Relaxed structures from a DFT study of these cases:
- a 2-atom Au cluster on bare TiN(111), ending in Ti
- a single Au adatom on bare TiN(111), ending in Ti
- a 3-atom Au cluster on bare TiN(111), ending in Ti
- a 4-atom Au cluster on bare TiN(111), ending in Ti
- a 5-atom Au cluster on bare TiN(111), ending in Ti
- a 6-atom Au cluster on bare TiN(111), ending in Ti

They can include metastable forms and reference structures, such as a clean host or a free molecule. Learned potentials proposed many of the starting structures, and made any amorphous part.

A slab (Au3N36O12Ti48, net moment 4.3 μB), relaxed in PBEsol with the first 48 atoms held:
99
Lattice="10.3475 0 0 -5.1737 8.9612 0 0 0 26.7" pbc="T T F"
O 1.725 0 2
O 6.898 0 2
O -0.862 1.494 2
O 4.311 1.494 2
O 1.725 2.987 2
O 6.898 2.987 2
O -0.862 4.481 2
O 4.311 4.481 2
O -3.449 5.974 2
O 1.725 5.974 2
O -0.862 7.468 2
O 4.311 7.468 2
Ti 3.449 0 2.95
Ti 8.623 0 2.95
Ti 0.862 1.494 2.95
Ti 6.036 1.494 2.95
Ti -1.725 2.987 2.95
Ti 3.449 2.987 2.95
Ti 0.862 4.481 2.95
Ti 6.036 4.481 2.95
Ti -1.725 5.974 2.95
Ti 3.449 5.974 2.95
Ti -4.312 7.468 2.95
Ti 0.862 7.468 2.95
N 0 0 4.17
N 5.174 0 4.17
N 2.587 1.494 4.17
N 7.761 1.494 4.17
N 0 2.987 4.17
N 5.174 2.987 4.17
N -2.587 4.481 4.17
N 2.587 4.481 4.17
N 0 5.974 4.17
N 5.174 5.974 4.17
N -2.587 7.468 4.17
N 2.587 7.468 4.17
Ti 1.725 0 5.389
Ti 6.898 0 5.389
Ti -0.862 1.494 5.389
Ti 4.311 1.494 5.389
Ti 1.725 2.987 5.389
Ti 6.898 2.987 5.389
Ti -0.862 4.481 5.389
Ti 4.311 4.481 5.389
Ti -3.449 5.974 5.389
Ti 1.725 5.974 5.389
Ti -0.862 7.468 5.389
Ti 4.311 7.468 5.389
N 3.45 0.002 6.611
N 0.861 1.496 6.611
N 6.037 1.492 6.61
N -1.725 2.986 6.612
N 3.45 2.988 6.609
N 0.86 4.481 6.612
N 6.038 4.481 6.61
N -1.724 5.976 6.612
N 3.45 5.973 6.609
N -4.31 7.47 6.61
N 0.861 7.466 6.611
N 3.45 8.96 6.611
Ti 0.004 0.004 7.837
Ti 2.583 1.497 7.836
Ti 7.759 1.487 7.84
Ti -0.003 2.987 7.841
Ti 5.177 2.989 7.843
Ti -2.586 4.481 7.839
Ti 2.583 4.481 7.837
Ti -0.003 5.974 7.841
Ti 5.177 5.972 7.843
Ti -2.588 7.474 7.841
Ti 2.583 7.464 7.837
Ti 0.004 8.958 7.837
N 1.734 0.014 9.059
N 4.308 1.488 9.056
N 9.484 1.494 9.064
N 1.714 2.986 9.058
N 6.907 2.978 9.059
N -0.86 4.481 9.064
N 4.308 4.481 9.066
N -3.441 5.984 9.059
N 1.713 5.976 9.058
N -0.864 7.468 9.064
N 4.308 7.474 9.056
N 1.733 8.948 9.059
Ti 0.864 1.492 10.143
Ti 6.031 1.504 10.15
Ti -1.721 2.99 10.149
Ti 0.867 4.481 10.141
Ti -1.721 5.972 10.148
Ti 0.864 7.47 10.143
Ti 6.031 7.458 10.15
Ti 3.448 0.003 10.151
Ti 3.46 2.978 10.151
Ti 6.042 4.481 10.16
Ti 3.46 5.985 10.151
Ti 3.447 8.96 10.151
Au 5.167 2.996 12.187
Au 5.169 5.964 12.187
Au 5.403 4.48 14.359

A slab (Au3N36O12Ti48, net moment 4.4 μB), relaxed in PBEsol with the first 48 atoms held:
99
Lattice="10.3475 0 0 -5.1737 8.9612 0 0 0 26.7" pbc="T T F"
O 1.725 0 2
O 6.898 0 2
O -0.862 1.494 2
O 4.311 1.494 2
O 1.725 2.987 2
O 6.898 2.987 2
O -0.862 4.481 2
O 4.311 4.481 2
O -3.449 5.974 2
O 1.725 5.974 2
O -0.862 7.468 2
O 4.311 7.468 2
Ti 3.449 0 2.95
Ti 8.623 0 2.95
Ti 0.862 1.494 2.95
Ti 6.036 1.494 2.95
Ti -1.725 2.987 2.95
Ti 3.449 2.987 2.95
Ti 0.862 4.481 2.95
Ti 6.036 4.481 2.95
Ti -1.725 5.974 2.95
Ti 3.449 5.974 2.95
Ti -4.312 7.468 2.95
Ti 0.862 7.468 2.95
N 0 0 4.17
N 5.174 0 4.17
N 2.587 1.494 4.17
N 7.761 1.494 4.17
N 0 2.987 4.17
N 5.174 2.987 4.17
N -2.587 4.481 4.17
N 2.587 4.481 4.17
N 0 5.974 4.17
N 5.174 5.974 4.17
N -2.587 7.468 4.17
N 2.587 7.468 4.17
Ti 1.725 0 5.389
Ti 6.898 0 5.389
Ti -0.862 1.494 5.389
Ti 4.311 1.494 5.389
Ti 1.725 2.987 5.389
Ti 6.898 2.987 5.389
Ti -0.862 4.481 5.389
Ti 4.311 4.481 5.389
Ti -3.449 5.974 5.389
Ti 1.725 5.974 5.389
Ti -0.862 7.468 5.389
Ti 4.311 7.468 5.389
N 3.452 0.002 6.613
N 8.627 0.005 6.612
N 0.865 1.496 6.613
N 6.039 1.493 6.613
N -1.721 2.987 6.613
N 3.454 2.984 6.611
N 0.86 4.481 6.612
N 6.037 4.48 6.611
N -1.732 5.976 6.611
N 3.45 5.976 6.609
N -4.311 7.471 6.611
N 0.859 7.47 6.612
Ti 0.006 0.001 7.844
Ti 2.592 1.496 7.844
Ti 7.766 1.493 7.844
Ti 0.003 2.99 7.845
Ti 5.18 2.987 7.844
Ti 2.587 4.467 7.83
Ti 7.761 4.477 7.842
Ti -0.017 5.975 7.835
Ti 5.174 5.975 7.84
Ti -2.587 7.473 7.842
Ti 2.586 7.483 7.831
Ti 0.003 8.96 7.845
N 1.71 5.976 8.999
N 1.734 0.013 9.065
N 6.904 0.006 9.068
N 4.311 1.499 9.067
N 9.484 1.492 9.066
N 1.73 2.985 9.068
N 6.908 2.978 9.065
N -0.866 4.486 9.068
N 4.314 4.474 9.06
N -3.44 5.976 9.06
N -0.866 7.467 9.067
N 4.313 7.478 9.06
Ti 3.453 -0.001 10.145
Ti 0.866 1.498 10.142
Ti 6.04 1.495 10.141
Ti -1.721 2.995 10.145
Ti 3.44 5.978 10.125
Ti 8.626 0.008 10.157
Ti 3.452 2.986 10.156
Ti 0.871 4.507 10.154
Ti 6.031 4.498 10.16
Ti -1.731 5.977 10.158
Ti 0.87 7.449 10.155
Ti 6.03 7.458 10.16
Au 1.843 5.979 12.178
Au 5.038 5.977 12.173
Au 3.446 5.981 14.276

A slab (Au3N36O12Ti48, net moment 6.1 μB), relaxed in r2SCAN+rVV10 with the first 48 atoms held:
99
Lattice="10.3475 0 0 -5.1737 8.9612 0 0 0 26.7" pbc="T T F"
O 1.725 0 2
O 6.898 0 2
O -0.862 1.494 2
O 4.311 1.494 2
O 1.725 2.987 2
O 6.898 2.987 2
O -0.862 4.481 2
O 4.311 4.481 2
O -3.449 5.974 2
O 1.725 5.974 2
O -0.862 7.468 2
O 4.311 7.468 2
Ti 3.449 0 2.95
Ti 8.623 0 2.95
Ti 0.862 1.494 2.95
Ti 6.036 1.494 2.95
Ti -1.725 2.987 2.95
Ti 3.449 2.987 2.95
Ti 0.862 4.481 2.95
Ti 6.036 4.481 2.95
Ti -1.725 5.974 2.95
Ti 3.449 5.974 2.95
Ti -4.312 7.468 2.95
Ti 0.862 7.468 2.95
N 0 0 4.17
N 5.174 0 4.17
N 2.587 1.494 4.17
N 7.761 1.494 4.17
N 0 2.987 4.17
N 5.174 2.987 4.17
N -2.587 4.481 4.17
N 2.587 4.481 4.17
N 0 5.974 4.17
N 5.174 5.974 4.17
N -2.587 7.468 4.17
N 2.587 7.468 4.17
Ti 1.725 0 5.389
Ti 6.898 0 5.389
Ti -0.862 1.494 5.389
Ti 4.311 1.494 5.389
Ti 1.725 2.987 5.389
Ti 6.898 2.987 5.389
Ti -0.862 4.481 5.389
Ti 4.311 4.481 5.389
Ti -3.449 5.974 5.389
Ti 1.725 5.974 5.389
Ti -0.862 7.468 5.389
Ti 4.311 7.468 5.389
N 3.45 0.002 6.626
N 8.623 0 6.626
N 0.861 1.494 6.627
N 6.034 1.494 6.626
N -1.724 2.987 6.626
N 3.45 2.986 6.626
N 0.862 4.481 6.626
N 6.036 4.481 6.627
N -1.725 5.974 6.627
N 3.449 5.975 6.627
N -4.312 7.467 6.626
N 0.863 7.467 6.627
Ti 0.001 -0.001 7.861
Ti 5.173 0.002 7.869
Ti 2.588 1.494 7.869
Ti 7.76 1.494 7.863
Ti 0.001 2.988 7.861
Ti 5.173 2.986 7.869
Ti -2.586 4.48 7.861
Ti 2.587 4.48 7.863
Ti -0.001 5.974 7.861
Ti 5.173 5.974 7.861
Ti -2.587 7.469 7.862
Ti 2.587 7.469 7.861
N 1.711 0.003 9.081
N 4.311 1.494 9.119
N 9.47 1.494 9.07
N 1.711 2.985 9.081
N 6.903 3 9.081
N -0.862 4.481 9.086
N 4.32 4.491 9.081
N -3.442 5.987 9.07
N 1.732 5.961 9.07
N -0.854 7.457 9.08
N 4.311 7.468 9.085
N 1.729 8.949 9.08
Ti 8.62 0.004 10.216
Ti 0.833 1.494 10.194
Ti 6.077 1.494 10.197
Ti 3.429 3.023 10.198
Ti 8.62 2.983 10.216
Ti 0.867 4.48 10.216
Ti 6.051 4.506 10.194
Ti -1.726 5.979 10.216
Ti 3.447 5.97 10.216
Ti 0.877 7.443 10.193
Ti -4.306 7.469 10.216
Ti -1.745 8.926 10.197
Au 2.584 1.493 12.215
Au 5.176 2.99 12.215
Au 0.003 8.958 12.215

A slab (Au3N36O12Ti48, net moment 5.2 μB), relaxed in RPBE with the first 48 atoms held:
99
Lattice="10.3475 0 0 -5.1737 8.9612 0 0 0 26.7" pbc="T T F"
O 1.725 0 2
O 6.898 0 2
O -0.862 1.494 2
O 4.311 1.494 2
O 1.725 2.987 2
O 6.898 2.987 2
O -0.862 4.481 2
O 4.311 4.481 2
O -3.449 5.974 2
O 1.725 5.974 2
O -0.862 7.468 2
O 4.311 7.468 2
Ti 3.449 0 2.95
Ti 8.623 0 2.95
Ti 0.862 1.494 2.95
Ti 6.036 1.494 2.95
Ti -1.725 2.987 2.95
Ti 3.449 2.987 2.95
Ti 0.862 4.481 2.95
Ti 6.036 4.481 2.95
Ti -1.725 5.974 2.95
Ti 3.449 5.974 2.95
Ti -4.312 7.468 2.95
Ti 0.862 7.468 2.95
N 0 0 4.17
N 5.174 0 4.17
N 2.587 1.494 4.17
N 7.761 1.494 4.17
N 0 2.987 4.17
N 5.174 2.987 4.17
N -2.587 4.481 4.17
N 2.587 4.481 4.17
N 0 5.974 4.17
N 5.174 5.974 4.17
N -2.587 7.468 4.17
N 2.587 7.468 4.17
Ti 1.725 0 5.389
Ti 6.898 0 5.389
Ti -0.862 1.494 5.389
Ti 4.311 1.494 5.389
Ti 1.725 2.987 5.389
Ti 6.898 2.987 5.389
Ti -0.862 4.481 5.389
Ti 4.311 4.481 5.389
Ti -3.449 5.974 5.389
Ti 1.725 5.974 5.389
Ti -0.862 7.468 5.389
Ti 4.311 7.468 5.389
N 3.45 0.001 6.66
N 8.623 -0.001 6.66
N 0.862 1.494 6.66
N 6.035 1.494 6.66
N -1.725 2.988 6.66
N 3.45 2.986 6.661
N 0.862 4.48 6.66
N 6.036 4.481 6.66
N -1.724 5.974 6.66
N 3.45 5.974 6.66
N -4.312 7.468 6.66
N 0.863 7.468 6.66
Ti 0 0 7.915
Ti 5.173 0.002 7.924
Ti 2.588 1.494 7.924
Ti 7.759 1.494 7.918
Ti 0 2.987 7.915
Ti 5.173 2.986 7.924
Ti -2.587 4.481 7.915
Ti 2.588 4.479 7.918
Ti 0 5.974 7.915
Ti 5.174 5.974 7.915
Ti -2.586 7.47 7.918
Ti 2.587 7.468 7.915
N 1.715 0 9.163
N 4.311 1.494 9.194
N 9.47 1.494 9.152
N 1.715 2.988 9.163
N 6.904 2.995 9.163
N -0.862 4.481 9.162
N 4.316 4.489 9.163
N -3.441 5.988 9.152
N 1.732 5.961 9.153
N -0.858 7.459 9.163
N 4.311 7.468 9.162
N 1.73 8.953 9.163
Ti 8.624 0.001 10.304
Ti 0.839 1.494 10.285
Ti 6.063 1.494 10.309
Ti -1.724 2.986 10.304
Ti 3.436 3.01 10.309
Ti 0.863 4.482 10.305
Ti 6.048 4.501 10.284
Ti -1.726 5.974 10.304
Ti 3.448 5.975 10.305
Ti 0.874 7.448 10.285
Ti -4.311 7.467 10.304
Ti -1.738 8.938 10.309
Au 2.506 1.494 12.406
Au 5.214 3.057 12.406
Au 0.039 8.894 12.406

A slab (Au3N36O12Ti48, net moment 7.6 μB), relaxed in r2SCAN+rVV10 with the first 48 atoms held:
99
Lattice="10.3475 0 0 -5.1737 8.9612 0 0 0 26.7" pbc="T T F"
O 1.725 0 2
O 6.898 0 2
O -0.862 1.494 2
O 4.311 1.494 2
O 1.725 2.987 2
O 6.898 2.987 2
O -0.862 4.481 2
O 4.311 4.481 2
O -3.449 5.974 2
O 1.725 5.974 2
O -0.862 7.468 2
O 4.311 7.468 2
Ti 3.449 0 2.95
Ti 8.623 0 2.95
Ti 0.862 1.494 2.95
Ti 6.036 1.494 2.95
Ti -1.725 2.987 2.95
Ti 3.449 2.987 2.95
Ti 0.862 4.481 2.95
Ti 6.036 4.481 2.95
Ti -1.725 5.974 2.95
Ti 3.449 5.974 2.95
Ti -4.312 7.468 2.95
Ti 0.862 7.468 2.95
N 0 0 4.17
N 5.174 0 4.17
N 2.587 1.494 4.17
N 7.761 1.494 4.17
N 0 2.987 4.17
N 5.174 2.987 4.17
N -2.587 4.481 4.17
N 2.587 4.481 4.17
N 0 5.974 4.17
N 5.174 5.974 4.17
N -2.587 7.468 4.17
N 2.587 7.468 4.17
Ti 1.725 0 5.389
Ti 6.898 0 5.389
Ti -0.862 1.494 5.389
Ti 4.311 1.494 5.389
Ti 1.725 2.987 5.389
Ti 6.898 2.987 5.389
Ti -0.862 4.481 5.389
Ti 4.311 4.481 5.389
Ti -3.449 5.974 5.389
Ti 1.725 5.974 5.389
Ti -0.862 7.468 5.389
Ti 4.311 7.468 5.389
N 3.45 0 6.628
N 8.623 0 6.628
N 0.861 1.495 6.627
N 6.036 1.494 6.627
N -1.724 2.987 6.628
N 3.45 2.988 6.626
N 0.861 4.481 6.627
N 6.036 4.481 6.627
N -1.724 5.974 6.628
N 3.45 5.974 6.626
N -4.311 7.468 6.627
N 0.861 7.466 6.627
Ti 0.002 0.002 7.862
Ti 2.585 1.494 7.863
Ti 7.758 1.49 7.867
Ti -0.001 2.988 7.867
Ti 5.175 2.991 7.872
Ti 2.586 4.481 7.864
Ti 7.758 4.481 7.866
Ti -0.001 5.974 7.867
Ti 5.175 5.971 7.872
Ti -2.589 7.472 7.867
Ti 2.585 7.467 7.863
Ti 0.002 8.959 7.862
N 1.734 0.015 9.075
N -0.864 1.496 9.081
N 4.311 1.492 9.085
N 1.712 2.986 9.074
N 6.904 2.976 9.084
N -0.862 4.481 9.081
N 4.311 4.481 9.099
N -3.444 5.985 9.084
N 1.712 5.976 9.074
N -0.864 7.466 9.081
N 4.311 7.47 9.085
N 1.734 8.946 9.075
Ti 3.449 -0.001 10.214
Ti 8.623 0.002 10.214
Ti 0.864 1.491 10.208
Ti 6.038 1.491 10.202
Ti -1.724 2.991 10.213
Ti 3.444 2.979 10.203
Ti 0.867 4.481 10.208
Ti 6.053 4.481 10.213
Ti -1.723 5.97 10.213
Ti 3.444 5.983 10.203
Ti -4.31 7.471 10.203
Ti 0.864 7.47 10.208
Au 5.175 2.987 12.243
Au 5.175 5.973 12.243
Au 5.427 4.48 14.421

A slab (Au3N36O12Ti48, net moment 6.4 μB), relaxed in RPBE with the first 48 atoms held:
99
Lattice="10.3475 0 0 -5.1737 8.9612 0 0 0 26.7" pbc="T T F"
O 1.725 0 2
O 6.898 0 2
O -0.862 1.494 2
O 4.311 1.494 2
O 1.725 2.987 2
O 6.898 2.987 2
O -0.862 4.481 2
O 4.311 4.481 2
O -3.449 5.974 2
O 1.725 5.974 2
O -0.862 7.468 2
O 4.311 7.468 2
Ti 3.449 0 2.95
Ti 8.623 0 2.95
Ti 0.862 1.494 2.95
Ti 6.036 1.494 2.95
Ti -1.725 2.987 2.95
Ti 3.449 2.987 2.95
Ti 0.862 4.481 2.95
Ti 6.036 4.481 2.95
Ti -1.725 5.974 2.95
Ti 3.449 5.974 2.95
Ti -4.312 7.468 2.95
Ti 0.862 7.468 2.95
N 0 0 4.17
N 5.174 0 4.17
N 2.587 1.494 4.17
N 7.761 1.494 4.17
N 0 2.987 4.17
N 5.174 2.987 4.17
N -2.587 4.481 4.17
N 2.587 4.481 4.17
N 0 5.974 4.17
N 5.174 5.974 4.17
N -2.587 7.468 4.17
N 2.587 7.468 4.17
Ti 1.725 0 5.389
Ti 6.898 0 5.389
Ti -0.862 1.494 5.389
Ti 4.311 1.494 5.389
Ti 1.725 2.987 5.389
Ti 6.898 2.987 5.389
Ti -0.862 4.481 5.389
Ti 4.311 4.481 5.389
Ti -3.449 5.974 5.389
Ti 1.725 5.974 5.389
Ti -0.862 7.468 5.389
Ti 4.311 7.468 5.389
N 3.45 0 6.66
N 8.623 0 6.66
N 0.861 1.496 6.659
N 6.036 1.494 6.66
N -1.725 2.987 6.661
N 3.45 2.988 6.659
N 0.861 4.481 6.66
N 6.037 4.481 6.661
N -1.725 5.974 6.661
N 3.45 5.973 6.659
N -4.311 7.467 6.66
N 0.861 7.466 6.659
Ti 0.003 0.002 7.916
Ti 2.585 1.495 7.916
Ti 7.758 1.49 7.92
Ti -0.001 2.988 7.92
Ti 5.176 2.991 7.927
Ti 2.585 4.481 7.917
Ti 7.757 4.481 7.923
Ti -0.001 5.974 7.92
Ti 5.176 5.97 7.927
Ti -2.589 7.472 7.92
Ti 2.585 7.466 7.916
Ti 0.003 8.959 7.915
N 1.734 0.014 9.156
N -0.864 1.495 9.161
N 4.309 1.489 9.162
N 1.714 2.986 9.155
N 6.904 2.979 9.168
N -0.862 4.481 9.161
N 4.309 4.481 9.178
N -3.443 5.982 9.168
N 1.714 5.976 9.155
N -0.864 7.467 9.161
N 4.309 7.472 9.162
N 1.734 8.948 9.156
Ti 8.622 0.003 10.304
Ti 0.864 1.492 10.294
Ti 6.036 1.494 10.296
Ti -1.719 2.99 10.302
Ti 3.45 2.977 10.299
Ti 0.866 4.481 10.295
Ti 6.041 4.481 10.324
Ti -1.719 5.971 10.302
Ti 3.45 5.985 10.299
Ti -4.312 7.468 10.296
Ti 0.864 7.47 10.294
Ti -1.725 8.959 10.304
Au 5.167 2.952 12.427
Au 5.168 6.008 12.427
Au 5.404 4.48 14.671

A slab (Au4N36O12Ti48, net moment 2.9 μB), relaxed in PBEsol with the first 48 atoms held:
100
Lattice="10.3475 0 0 -5.1737 8.9612 0 0 0 26.7" pbc="T T F"
O 1.725 0 2
O 6.898 0 2
O -0.862 1.494 2
O 4.311 1.494 2
O 1.725 2.987 2
O 6.898 2.987 2
O -0.862 4.481 2
O 4.311 4.481 2
O -3.449 5.974 2
O 1.725 5.974 2
O -0.862 7.468 2
O 4.311 7.468 2
Ti 3.449 0 2.95
Ti 8.623 0 2.95
Ti 0.862 1.494 2.95
Ti 6.036 1.494 2.95
Ti -1.725 2.987 2.95
Ti 3.449 2.987 2.95
Ti 0.862 4.481 2.95
Ti 6.036 4.481 2.95
Ti -1.725 5.974 2.95
Ti 3.449 5.974 2.95
Ti -4.312 7.468 2.95
Ti 0.862 7.468 2.95
N 0 0 4.17
N 5.174 0 4.17
N 2.587 1.494 4.17
N 7.761 1.494 4.17
N 0 2.987 4.17
N 5.174 2.987 4.17
N -2.587 4.481 4.17
N 2.587 4.481 4.17
N 0 5.974 4.17
N 5.174 5.974 4.17
N -2.587 7.468 4.17
N 2.587 7.468 4.17
Ti 1.725 0 5.389
Ti 6.898 0 5.389
Ti -0.862 1.494 5.389
Ti 4.311 1.494 5.389
Ti 1.725 2.987 5.389
Ti 6.898 2.987 5.389
Ti -0.862 4.481 5.389
Ti 4.311 4.481 5.389
Ti -3.449 5.974 5.389
Ti 1.725 5.974 5.389
Ti -0.862 7.468 5.389
Ti 4.311 7.468 5.389
N 3.453 0.005 6.608
N 8.617 0.001 6.613
N 0.86 1.492 6.612
N 6.038 1.498 6.612
N -1.72 2.981 6.612
N 3.454 2.993 6.612
N 0.865 4.476 6.612
N 6.033 4.482 6.612
N -1.721 5.969 6.608
N 3.443 5.974 6.613
N 0.864 7.468 6.613
N 6.027 7.468 6.612
Ti 5.184 0.003 7.838
Ti 10.335 0 7.84
Ti 2.586 1.507 7.83
Ti 0.005 2.982 7.844
Ti 5.178 2.992 7.844
Ti 7.76 4.468 7.83
Ti 0.01 5.972 7.838
Ti 5.161 5.974 7.84
Ti -2.59 7.468 7.815
Ti 2.587 7.468 7.846
Ti 7.76 1.498 7.85
Ti 2.587 4.477 7.85
N 1.707 0.003 9.019
N 6.881 5.97 9.019
N 6.907 0.01 9.071
N 4.318 1.506 9.056
N 9.478 1.494 9.074
N 1.735 2.98 9.072
N 6.908 2.994 9.072
N -0.856 4.467 9.056
N 4.305 4.479 9.074
N 1.733 5.964 9.071
N -0.859 7.468 9.057
N 4.303 7.467 9.072
Ti 3.44 0.019 10.101
Ti -1.734 5.953 10.101
Ti 0.868 1.484 10.159
Ti 6.039 1.501 10.162
Ti -1.718 2.988 10.164
Ti 3.456 2.984 10.164
Ti 0.865 4.471 10.162
Ti 6.042 4.488 10.159
Ti 3.447 5.974 10.161
Ti 0.871 7.467 10.162
Ti 6.031 7.466 10.164
Ti 3.448 8.959 10.162
Au -3.296 5.995 12.17
Au -0.181 5.998 12.165
Au -3.301 8.939 12.169
Au -0.18 8.937 12.165

A slab (Au4N36O12Ti48, net moment 2.2 μB), relaxed in PBEsol with the first 48 atoms held:
100
Lattice="10.3475 0 0 -5.1737 8.9612 0 0 0 26.7" pbc="T T F"
O 1.725 0 2
O 6.898 0 2
O -0.862 1.494 2
O 4.311 1.494 2
O 1.725 2.987 2
O 6.898 2.987 2
O -0.862 4.481 2
O 4.311 4.481 2
O -3.449 5.974 2
O 1.725 5.974 2
O -0.862 7.468 2
O 4.311 7.468 2
Ti 3.449 0 2.95
Ti 8.623 0 2.95
Ti 0.862 1.494 2.95
Ti 6.036 1.494 2.95
Ti -1.725 2.987 2.95
Ti 3.449 2.987 2.95
Ti 0.862 4.481 2.95
Ti 6.036 4.481 2.95
Ti -1.725 5.974 2.95
Ti 3.449 5.974 2.95
Ti -4.312 7.468 2.95
Ti 0.862 7.468 2.95
N 0 0 4.17
N 5.174 0 4.17
N 2.587 1.494 4.17
N 7.761 1.494 4.17
N 0 2.987 4.17
N 5.174 2.987 4.17
N -2.587 4.481 4.17
N 2.587 4.481 4.17
N 0 5.974 4.17
N 5.174 5.974 4.17
N -2.587 7.468 4.17
N 2.587 7.468 4.17
Ti 1.725 0 5.389
Ti 6.898 0 5.389
Ti -0.862 1.494 5.389
Ti 4.311 1.494 5.389
Ti 1.725 2.987 5.389
Ti 6.898 2.987 5.389
Ti -0.862 4.481 5.389
Ti 4.311 4.481 5.389
Ti -3.449 5.974 5.389
Ti 1.725 5.974 5.389
Ti -0.862 7.468 5.389
Ti 4.311 7.468 5.389
N 3.448 0.001 6.612
N 8.625 0.002 6.609
N 0.865 1.495 6.611
N 6.035 1.494 6.611
N -1.722 2.988 6.612
N 3.453 2.986 6.611
N 0.861 4.483 6.61
N 6.036 4.477 6.611
N -1.727 5.972 6.612
N 3.45 5.974 6.61
N 0.858 7.467 6.61
N 6.034 7.468 6.61
Ti 0.004 0.003 7.84
Ti 5.171 0 7.837
Ti 2.589 1.497 7.841
Ti 7.762 1.495 7.837
Ti 0.007 2.99 7.835
Ti 5.178 2.982 7.838
Ti 2.587 4.477 7.834
Ti 7.758 4.476 7.838
Ti -0.007 5.974 7.844
Ti 5.175 5.971 7.84
Ti -2.59 7.464 7.835
Ti 2.582 7.471 7.832
N 6.891 0.015 9.045
N 1.733 0.013 9.06
N -0.857 1.506 9.059
N 4.31 1.493 9.068
N 1.741 2.99 9.052
N 6.91 2.971 9.062
N -0.865 4.478 9.07
N 4.316 4.47 9.057
N 1.714 5.97 9.058
N 6.891 5.961 9.054
N -0.88 7.468 9.065
N 4.312 7.468 9.068
Ti 8.607 0.014 10.143
Ti 0.87 1.507 10.146
Ti 6.042 4.466 10.142
Ti 3.442 5.961 10.148
Ti -4.293 7.469 10.147
Ti 0.859 7.483 10.136
Ti 3.448 0.001 10.156
Ti 6.037 1.492 10.151
Ti -1.72 2.984 10.159
Ti 3.452 2.991 10.152
Ti 0.865 4.468 10.151
Ti -1.74 5.973 10.159
Au 0.069 6.005 12.147
Au 5.161 5.981 12.163
Au 2.583 7.45 12.215
Au 5.124 8.944 12.159

A slab (Au4N36O12Ti48, net moment 2.8 μB), relaxed in PBEsol with the first 48 atoms held:
100
Lattice="10.3475 0 0 -5.1737 8.9612 0 0 0 26.7" pbc="T T F"
O 1.725 0 2
O 6.898 0 2
O -0.862 1.494 2
O 4.311 1.494 2
O 1.725 2.987 2
O 6.898 2.987 2
O -0.862 4.481 2
O 4.311 4.481 2
O -3.449 5.974 2
O 1.725 5.974 2
O -0.862 7.468 2
O 4.311 7.468 2
Ti 3.449 0 2.95
Ti 8.623 0 2.95
Ti 0.862 1.494 2.95
Ti 6.036 1.494 2.95
Ti -1.725 2.987 2.95
Ti 3.449 2.987 2.95
Ti 0.862 4.481 2.95
Ti 6.036 4.481 2.95
Ti -1.725 5.974 2.95
Ti 3.449 5.974 2.95
Ti -4.312 7.468 2.95
Ti 0.862 7.468 2.95
N 0 0 4.17
N 5.174 0 4.17
N 2.587 1.494 4.17
N 7.761 1.494 4.17
N 0 2.987 4.17
N 5.174 2.987 4.17
N -2.587 4.481 4.17
N 2.587 4.481 4.17
N 0 5.974 4.17
N 5.174 5.974 4.17
N -2.587 7.468 4.17
N 2.587 7.468 4.17
Ti 1.725 0 5.389
Ti 6.898 0 5.389
Ti -0.862 1.494 5.389
Ti 4.311 1.494 5.389
Ti 1.725 2.987 5.389
Ti 6.898 2.987 5.389
Ti -0.862 4.481 5.389
Ti 4.311 4.481 5.389
Ti -3.449 5.974 5.389
Ti 1.725 5.974 5.389
Ti -0.862 7.468 5.389
Ti 4.311 7.468 5.389
N 8.622 0.002 6.61
N 0.862 1.494 6.611
N 6.037 1.494 6.61
N -1.723 2.989 6.611
N 3.45 2.985 6.611
N 0.864 4.481 6.61
N 6.036 4.481 6.611
N -1.725 5.976 6.61
N 3.448 5.973 6.61
N 0.862 7.468 6.613
N 6.034 7.468 6.611
N -1.725 8.96 6.61
Ti -0.001 0.004 7.836
Ti 2.583 1.49 7.836
Ti 7.764 1.499 7.839
Ti 0.004 2.985 7.836
Ti 5.178 2.989 7.836
Ti 2.59 4.475 7.838
Ti 7.757 4.483 7.836
Ti 0.002 5.978 7.844
Ti 5.173 5.969 7.836
Ti -2.594 7.467 7.838
Ti 2.582 7.467 7.844
Ti 0.002 8.957 7.844
N 1.71 -0.001 9.06
N 6.904 0.01 9.062
N -0.855 1.506 9.06
N 4.308 1.499 9.055
N 1.732 2.975 9.06
N 6.906 3 9.06
N -0.865 4.475 9.055
N 4.318 4.468 9.059
N 1.731 5.964 9.063
N 6.884 5.974 9.06
N -0.874 7.468 9.063
N 4.318 7.468 9.055
Ti 3.453 0.008 10.148
Ti 0.862 1.494 10.14
Ti 6.028 1.494 10.147
Ti 3.451 2.985 10.15
Ti 0.855 4.481 10.147
Ti 6.036 4.481 10.14
Ti -1.721 5.968 10.147
Ti 3.454 5.982 10.148
Ti 6.033 7.468 10.149
Ti 3.453 8.955 10.147
Ti -1.723 2.991 10.15
Ti 0.863 7.469 10.17
Au 5.15 0.041 12.203
Au -0.025 5.931 12.202
Au 2.634 7.468 12.203
Au 0.86 7.465 14.258
